Relaxed structures: CsTiSeS2

Films of CsTiSeS2 with (110) faces were cut to different thicknesses. Each has the bulk's composition, and bare surfaces. Indices refer to the conventional cell of the ordered crystal (P-1). The in-plane lattice was held at the bulk's, and all atoms relaxed.

CsTiSeS2 (P-1), relaxed in PBEsol:
{"group": "P-1", "cell": {"a": 6.242, "b": 7.627, "c": 7.776, "alpha": 108.3, "beta": 104.57, "gamma": 109.89}, "sites": [["Cs", "2i", 0.2236, 0.3441, 0.1559], ["S", "2i", 0.1992, 0.2361, 0.6769], ["S", "2i", 0.3593, 0.9372, 0.2567], ["Se", "2i", 0.2015, 0.6497, 0.5944], ["Ti", "2i", 0.2277, 0.9427, 0.5059]]}

The (110) surface of CsTiSeS2 (P-1), 3.4 Å film, relaxed in PBEsol:
10
Lattice="11.3811 -0.0019 0 -0.5611 7.7548 0 0 0 15.4093" pbc="T T F"
S 10.827 3.24 6.535
Cs 9.747 7.39 6.737
Ti 1.45 4.018 6.816
S 1.622 6.301 6.763
Se 8.373 4.198 6.89
Se 7.293 5.48 8.519
S 2.663 3.378 8.647
Ti 2.835 5.662 8.594
Cs 5.92 2.287 8.672
S 4.839 6.437 8.874

The (110) surface of CsTiSeS2 (P-1), 10.3 Å film, relaxed in PBEsol:
30
Lattice="11.3811 -0.0019 0 -0.5611 7.7548 0 0 0 22.2692" pbc="T T F"
Se 7.459 5.139 6.337
Ti 1.392 3.853 6.928
S 1.628 6.028 7.074
S 10.776 3.175 7.188
Cs 6.161 2.081 7.448
Cs 9.895 7.453 7.608
S 4.922 6.429 8.033
S 2.805 3.134 8.502
Se 7.735 4.984 8.649
Ti 3.156 5.457 8.988
Se 1.251 6.748 9.929
Ti 6.027 6.104 10.067
S 7.123 0.537 10.485
Cs 10.568 3.973 10.664
S 4.08 5.211 11.035
S 10.458 0.563 11.234
Cs 3.971 1.801 11.605
S 7.415 5.237 11.784
Ti 7.951 7.425 12.202
Se 1.346 6.783 12.341
Ti 0.002 0.319 13.281
Se 6.804 0.791 13.62
S 0.352 2.642 13.768
S 9.055 7.1 14.236
Cs 4.083 6.076 14.661
Cs 8.377 3.694 14.822
S 3.763 2.6 15.081
S 0.969 7.503 15.196
Ti 1.766 1.923 15.341
Se 7.08 0.636 15.933

The (110) surface of CsTiSeS2 (P-1), 13.7 Å film, relaxed in PBEsol:
40
Lattice="11.3811 -0.0019 0 -0.5611 7.7548 0 0 0 25.6991" pbc="T T F"
Se 7.471 5.29 6.397
Ti 1.381 3.853 6.895
S 1.664 6.021 6.998
S 10.778 3.177 7.285
Cs 6.368 2.119 7.408
Cs 9.978 7.456 7.663
S 4.9 6.576 8.097
S 2.945 3.122 8.313
Se 7.733 5.073 8.705
Ti 3.177 5.429 8.928
Se 1.187 6.534 9.921
Ti 6.014 6.149 10.116
S 7.099 0.591 10.538
Cs 10.428 3.835 10.77
S 4.099 5.081 10.962
S 10.462 0.385 11.306
Cs 3.695 1.65 11.371
S 7.34 5.327 11.921
Se 1.289 6.536 12.335
Ti 7.929 7.498 12.301
Ti 0.075 0.203 13.398
Se 6.715 1.165 13.364
S 0.664 2.374 13.779
Cs 4.309 6.051 14.328
S 8.923 7.314 14.393
S 3.905 2.62 14.737
Cs 8.957 3.864 14.93
S 0.905 7.11 15.161
Ti 1.99 1.552 15.583
Se 6.817 1.167 15.778
Ti 4.827 2.271 16.771
Se 0.271 2.627 16.994
S 5.059 4.579 17.387
S 3.104 1.125 17.602
Cs 9.407 0.243 18.037
Cs 1.636 5.582 18.291
S 8.607 4.522 18.414
S 6.34 1.68 18.701
Ti 6.623 3.848 18.804
Se 0.533 2.411 19.302
